Relaxed structures: Fm-3m NaBr(100) on Fdd2 Ba3P4(110)

4 cells of NaBr(100) on 1 of Ba3P4(110), with [001] along [001]; the film is strained by +5.0% and −0.3% in the plane and −0.7% along its normal. The learned potential PET-MAD placed the film on the substrate, for up to three pairs of terminations. DFT then relaxed up to 6 Å on each side of the interface, with the rest of the substrate held and the rest of the film rigid, and the same atoms of each slab alone.

The interface (24 Ba, 28 Br, 28 Na and 32 P atoms), relaxed in r2SCAN+rVV10:
112
Lattice="6.1838 0 0 0 11.7431 0 0 0 56" pbc="T T F"
P 0.297 8.518 6.765
Ba 1.533 5.775 7.489
Ba 0.134 11.534 7.477
P 6.12 2.965 8.39
P 4.807 4.76 8.446
P 1.632 8.858 8.461
Ba 4.671 8.109 9.289
Ba 3.097 2.466 9.641
P 4.7 11.541 10.127
P 6.155 1.508 10.187
P 1.533 7.465 10.312
Ba 1.596 10.559 11.267
Ba 0.042 4.645 11.361
P 0.13 7.81 12.014
P 3.222 3.838 12.481
Ba 3.145 7.019 13.12
Ba 4.691 1.049 13.24
P 1.676 0.127 14.239
P 4.6 4.169 14.192
P 3.054 10.128 14.263
Ba 1.549 3.485 15.122
Ba 0.003 9.356 15.122
P 1.676 6.842 16.005
P 3.054 8.584 15.981
P 4.6 2.8 16.052
Ba 4.691 5.92 17.004
Ba 3.145 11.694 17.124
P 3.222 3.132 17.763
P 0.13 10.903 18.23
Ba 0.053 2.341 18.869
Ba 1.599 8.114 18.989
P 1.508 11.234 19.941
P 6.146 5.45 20.012
P 4.768 7.192 19.988
Ba 3.095 4.678 20.871
Ba 4.641 10.55 20.871
P 6.146 3.906 21.73
P 4.768 2.164 21.753
P 1.508 9.865 21.801
Ba 1.599 1.242 22.753
Ba 0.053 7.016 22.873
P 0.13 10.197 23.512
P 3.187 6.232 23.878
Ba 4.672 3.443 24.722
Ba 3.114 9.361 24.68
P 4.582 6.532 25.61
P 3.083 0.748 25.812
P 1.633 2.464 25.887
Ba 0.053 11.567 26.446
Ba 1.545 5.818 26.585
P 4.674 5.192 27.484
P 3.164 11.049 27.584
P 1.769 9.311 27.751
Ba 4.719 8.235 28.429
Ba 3.28 2.463 28.6
P 3.232 5.576 29.077
Na 1.529 9.405 30.872
Br 1.368 0.76 31.139
Br 4.426 9.333 31.523
Br 4.43 3.203 31.718
Na 1.204 3.734 31.662
Na 4.207 6.211 31.661
Br 0.983 6.566 31.666
Na 4.561 0.382 31.757
Na 1.311 0.539 34.469
Br 1.266 3.462 34.532
Na 1.187 6.487 34.517
Na 4.367 9.282 34.504
Br 1.28 9.414 34.459
Br 4.381 0.477 34.569
Na 4.351 3.427 34.583
Br 4.269 6.361 34.553
Br 1.256 0.526 37.455
Na 4.348 0.526 37.455
Na 1.256 3.461 37.455
Br 4.348 3.461 37.455
Br 1.256 6.397 37.455
Na 4.348 6.397 37.455
Na 1.256 9.333 37.455
Br 4.348 9.333 37.455
Na 1.256 0.526 40.38
Br 4.348 0.526 40.38
Br 1.256 3.461 40.38
Na 4.348 3.461 40.38
Na 1.256 6.397 40.38
Br 4.348 6.397 40.38
Br 1.256 9.333 40.38
Na 4.348 9.333 40.38
Br 1.256 0.526 43.306
Na 4.348 0.526 43.306
Na 1.256 3.461 43.306
Br 4.348 3.461 43.306
Br 1.256 6.397 43.306
Na 4.348 6.397 43.306
Na 1.256 9.333 43.306
Br 4.348 9.333 43.306
Br 4.347 0.526 46.219
Br 1.255 3.462 46.219
Br 4.347 6.398 46.219
Br 1.255 9.334 46.219
Na 1.271 0.532 46.254
Na 4.363 3.468 46.254
Na 1.271 6.404 46.254
Na 4.363 9.339 46.254
Na 4.354 0.527 49.096
Na 1.262 3.463 49.096
Na 4.354 6.399 49.096
Na 1.262 9.334 49.096
Br 1.26 0.525 49.218
Br 4.352 3.461 49.218
Br 1.26 6.396 49.218
Br 4.352 9.332 49.218

The strained slab of Fm-3m NaBr(100) alone (28 Br and 28 Na atoms), relaxed in r2SCAN+rVV10:
56
Lattice="6.1838 0 0 0 11.7431 0 0 0 30.72" pbc="T T F"
Br 1.254 0.514 6.52
Br 4.353 3.45 6.523
Br 1.259 6.387 6.524
Br 4.352 9.322 6.523
Na 4.355 0.51 6.646
Na 1.253 3.453 6.644
Na 4.351 6.391 6.648
Na 1.261 9.324 6.649
Na 1.262 0.519 9.475
Br 4.336 0.515 9.521
Br 1.254 3.45 9.52
Na 4.351 3.451 9.479
Na 1.256 6.386 9.482
Br 4.346 6.386 9.521
Br 1.258 9.324 9.521
Na 4.348 9.325 9.489
Br 1.25 0.514 12.436
Na 4.342 0.514 12.436
Na 1.25 3.45 12.436
Br 4.342 3.45 12.436
Br 1.25 6.386 12.436
Na 4.342 6.386 12.436
Na 1.25 9.322 12.436
Br 4.342 9.322 12.436
Na 1.25 0.514 15.362
Br 4.342 0.514 15.362
Br 1.25 3.45 15.362
Na 4.342 3.45 15.362
Na 1.25 6.386 15.362
Br 4.342 6.386 15.362
Br 1.25 9.322 15.362
Na 4.342 9.322 15.362
Br 1.25 0.514 18.287
Na 4.342 0.514 18.287
Na 1.25 3.45 18.287
Br 4.342 3.45 18.287
Br 1.25 6.386 18.287
Na 4.342 6.386 18.287
Na 1.25 9.322 18.287
Br 4.342 9.322 18.287
Na 1.265 0.52 21.236
Br 4.341 0.515 21.2
Br 1.25 3.45 21.2
Na 4.357 3.456 21.236
Na 1.265 6.392 21.236
Br 4.341 6.386 21.2
Br 1.25 9.322 21.2
Na 4.357 9.328 21.236
Na 4.348 0.515 24.078
Na 1.257 3.451 24.078
Na 4.348 6.387 24.078
Na 1.257 9.323 24.078
Br 1.255 0.513 24.2
Br 4.347 3.449 24.2
Br 1.255 6.385 24.2
Br 4.347 9.321 24.2
